Relaxed structures: P63/mmc Re(0001) on R-3c PrAlO3(0001)

8 cells of Re(0001) on 2 of PrAlO3(0001), with [11-20] along [2-1-10]; the film is strained by −3.0% and −3.0% in the plane and +1.6% along its normal. The learned potential PET-MAD placed the film on the substrate, for up to three pairs of terminations. DFT then relaxed up to 6 Å on each side of the interface, with the rest of the substrate held and the rest of the film rigid, and the same atoms of each slab alone.

The interface (18 Al, 54 O, 18 Pr and 48 Re atoms), relaxed in r2SCAN+rVV10:
138
Lattice="-2.6673 4.62 0 -8.002 -4.62 0 0 0 48" pbc="T T F"
O -5.925 2.586 7.398
Pr -5.31 -2.926 7.654
O -6.572 -0.939 7.819
O -9.277 -0.269 7.957
Al -8.032 -1.293 8.839
Al -5.365 3.032 8.936
O -2.508 -0.032 9.733
O -6.765 -2.528 9.8
O -9.311 -2.2 9.829
Pr -10.628 -0.006 9.815
O -4.103 2.161 9.797
O -4.137 -2.17 9.861
Pr -5.367 -0.006 9.901
O -7.745 -0.008 10.068
Al -2.643 1.529 10.796
Al -5.362 -3.061 10.986
Pr -8.048 -1.577 12.029
O -5.559 -1.483 11.991
O -3.922 0.619 11.977
O -1.284 0.878 12.016
O -2.809 3.079 11.982
Pr -2.624 -1.509 12.072
O -9.27 0.655 12.061
O -6.571 1.019 12.089
Al -8.002 -4.618 13.099
Al -5.347 0.017 13.108
O -7.782 -3.08 14.204
Pr -5.335 -3.08 14.204
O -9.446 -0.961 14.204
O -4.111 -0.961 14.204
O -6.779 -0.579 14.204
O -1.444 -0.579 14.204
O -5.114 1.54 14.204
Pr -2.667 1.54 14.204
Al -8.002 -1.54 15.283
Al -2.667 -1.54 15.283
O -6.558 -2.119 16.363
O -8.222 0 16.363
Pr -5.335 0 16.363
O -2.888 0 16.363
Pr 0 0 16.363
O -6.558 2.119 16.363
O -1.224 2.119 16.363
O -3.891 2.501 16.363
Al -5.335 -3.08 17.441
Al -2.667 1.54 17.441
O -6.779 -3.659 18.521
Pr -8.002 -1.54 18.521
O -5.114 -1.54 18.521
Pr -2.667 -1.54 18.521
O -6.779 0.579 18.521
O -1.444 0.579 18.521
O -4.111 0.961 18.521
O -2.447 3.08 18.521
Al -5.335 0 19.6
Al 0 0 19.6
O -8.222 -3.08 20.679
Pr -5.335 -3.08 20.679
O -6.558 -0.961 20.679
O -9.226 -0.579 20.679
O -3.891 -0.579 20.679
O -5.555 1.54 20.679
Pr -2.667 1.54 20.679
O -3.891 3.659 20.679
Al -8.006 -1.528 21.758
Al -5.326 3.071 21.779
Pr -7.968 -4.582 22.813
O -7.835 0.023 22.833
Pr -5.363 -0.031 22.826
O -4.122 2.048 22.822
O -1.44 2.493 22.809
O -6.75 -2.418 22.861
O -4.101 -2.123 22.896
O -2.405 -0.017 22.851
Al -2.647 1.527 23.856
Al -5.359 -3.062 24.019
O -9.328 0.613 24.926
O -2.956 3.076 24.868
Pr -7.95 -1.441 24.991
O -3.861 0.488 25.021
O -6.583 0.831 24.966
O -1.154 1.064 25.007
O -5.508 -1.506 25.122
Pr -5.389 2.988 25.056
Al -2.647 4.524 25.948
Al -5.379 0.058 26.066
O -9.39 -1.01 26.931
Pr -2.664 1.567 26.899
O -1.37 -0.502 27.043
O -5.072 1.537 27.03
Re -9.165 -0.723 28.932
Re -5.22 1.625 29.137
Re -6.538 -0.757 29.248
Re -1.246 -0.613 29.179
Re -7.885 1.593 29.341
Re -7.864 -3.042 29.381
Re -3.91 -0.698 29.374
Re -2.551 1.701 29.614
Re -6.511 0.851 31.449
Re -5.207 -1.468 31.519
Re -7.881 -1.441 31.456
Re -9.183 0.836 31.472
Re -5.186 3.158 31.454
Re -2.516 3.238 31.538
Re -1.196 0.843 31.605
Re -3.908 0.852 31.563
Re -7.862 -2.985 33.774
Re -5.202 -2.997 33.791
Re -6.543 -0.676 33.795
Re -3.872 -0.688 33.799
Re -1.213 -0.695 33.845
Re -5.219 1.625 33.841
Re -2.543 1.635 33.804
Re -9.201 -0.681 33.869
Re -6.54 -3.762 36.048
Re -7.874 -1.452 36.048
Re -5.207 -1.452 36.048
Re -2.539 -1.452 36.048
Re -6.54 0.858 36.048
Re -3.873 0.858 36.048
Re -1.206 0.858 36.048
Re -2.539 3.168 36.048
Re -7.877 -2.993 38.323
Re -5.209 -2.993 38.323
Re -9.21 -0.683 38.323
Re -6.543 -0.683 38.323
Re -3.876 -0.683 38.323
Re -1.208 -0.683 38.323
Re -5.209 1.627 38.323
Re -2.542 1.627 38.323
Re -6.54 -3.764 40.521
Re -7.874 -1.454 40.521
Re -5.207 -1.454 40.521
Re -2.539 -1.454 40.521
Re -6.541 0.856 40.521
Re -3.873 0.856 40.521
Re -1.206 0.856 40.521
Re -2.539 3.166 40.521

The slab of R-3c PrAlO3(0001) alone (18 Al, 54 O and 18 Pr atoms), relaxed in r2SCAN+rVV10:
90
Lattice="-2.6673 4.62 0 -8.002 -4.62 0 0 0 33.6" pbc="T T F"
O -5.925 2.586 6.759
Pr -5.31 -2.926 7.014
O -6.572 -0.939 7.18
O -9.277 -0.269 7.317
Al -8.032 -1.293 8.2
Al -5.365 3.032 8.297
O -2.508 -0.032 9.094
O -6.765 -2.528 9.161
O -9.311 -2.2 9.189
O -4.137 -2.17 9.222
Pr -10.628 -0.006 9.176
O -4.103 2.161 9.158
Pr -5.367 -0.006 9.261
O -7.745 -0.008 9.429
Al -2.643 1.529 10.156
Al -5.362 -3.061 10.347
O -3.922 0.619 11.338
O -2.809 3.079 11.342
Pr -8.048 -1.577 11.39
O -5.559 -1.483 11.352
Pr -2.624 -1.509 11.432
O -9.27 0.655 11.421
O -1.284 0.878 11.377
O -6.571 1.019 11.45
Al -8.002 -4.618 12.46
Al -5.347 0.017 12.469
O -7.782 -3.08 13.565
Pr -5.335 -3.08 13.565
O -9.446 -0.961 13.565
O -4.111 -0.961 13.565
O -6.779 -0.579 13.565
O -1.444 -0.579 13.565
O -5.114 1.54 13.565
Pr -2.667 1.54 13.565
Al -8.002 -1.54 14.644
Al -2.667 -1.54 14.644
O -6.558 -2.119 15.723
O -8.222 0 15.723
Pr -5.335 0 15.723
O -2.888 0 15.723
Pr 0 0 15.723
O -6.558 2.119 15.723
O -1.224 2.119 15.723
O -3.891 2.501 15.723
Al -5.335 -3.08 16.802
Al -2.667 1.54 16.802
O -6.779 -3.659 17.881
Pr -8.002 -1.54 17.881
O -5.114 -1.54 17.881
Pr -2.667 -1.54 17.881
O -6.779 0.579 17.881
O -1.444 0.579 17.881
O -4.111 0.961 17.881
O -2.447 3.08 17.881
Al -5.335 0 18.96
Al 0 0 18.96
O -8.222 -3.08 20.04
Pr -5.335 -3.08 20.04
O -6.558 -0.961 20.04
O -9.226 -0.579 20.04
O -3.891 -0.579 20.04
O -5.555 1.54 20.04
Pr -2.667 1.54 20.04
O -3.891 3.659 20.04
Al -8.001 -1.544 21.129
Al -5.323 3.064 21.125
O -4.113 2.027 22.149
Pr -7.949 -4.586 22.198
O -6.732 -2.452 22.208
O -4.11 -2.118 22.247
O -2.397 -0.054 22.232
O -7.827 0 22.244
Pr -5.378 -0.033 22.16
O -1.42 2.457 22.168
Al -2.635 1.511 23.238
Al -5.36 -3.062 23.42
O -2.943 3.07 24.155
O -3.836 0.559 24.347
Pr -5.292 3.075 24.312
Pr -8.042 -1.525 24.378
O -9.341 0.617 24.363
O -6.535 0.955 24.38
O -1.202 1.006 24.404
O -5.555 -1.499 24.501
Al -5.307 0.067 25.285
Al -2.637 4.361 25.375
O -9.407 -1.26 26.262
O -1.456 -0.611 26.363
Pr -2.665 1.384 26.527
O -4.798 0.657 26.784

The strained slab of P63/mmc Re(0001) alone (48 Re atoms), relaxed in r2SCAN+rVV10:
48
Lattice="-2.6673 4.62 0 -8.002 -4.62 0 0 0 25.6" pbc="T T F"
Re -7.876 -3.112 7.208
Re -9.21 -0.802 7.208
Re -6.543 -0.801 7.208
Re -3.876 -0.802 7.208
Re -7.877 1.508 7.208
Re -5.209 1.508 7.208
Re -2.542 1.508 7.208
Re -3.876 3.819 7.208
Re -7.87 -1.568 9.365
Re -5.202 -1.568 9.365
Re -9.203 0.742 9.365
Re -6.536 0.742 9.365
Re -3.869 0.742 9.365
Re -1.201 0.742 9.365
Re -5.202 3.052 9.365
Re -2.535 3.052 9.365
Re -7.877 -3.112 11.689
Re -9.211 -0.802 11.689
Re -6.544 -0.802 11.689
Re -3.876 -0.802 11.689
Re -7.877 1.508 11.689
Re -5.21 1.508 11.689
Re -2.543 1.508 11.689
Re -3.876 3.818 11.689
Re -7.875 -1.571 13.928
Re -5.207 -1.571 13.928
Re -9.208 0.739 13.928
Re -6.541 0.739 13.928
Re -3.874 0.739 13.928
Re -1.206 0.739 13.928
Re -5.207 3.049 13.928
Re -2.54 3.049 13.928
Re -7.877 -3.111 16.204
Re -9.211 -0.801 16.204
Re -6.543 -0.801 16.204
Re -3.876 -0.801 16.204
Re -7.877 1.509 16.204
Re -5.21 1.509 16.204
Re -2.542 1.509 16.204
Re -3.876 3.819 16.204
Re -7.875 -1.572 18.401
Re -5.207 -1.572 18.401
Re -9.209 0.737 18.401
Re -6.541 0.737 18.401
Re -3.874 0.737 18.401
Re -1.206 0.737 18.401
Re -5.207 3.047 18.401
Re -2.54 3.047 18.401
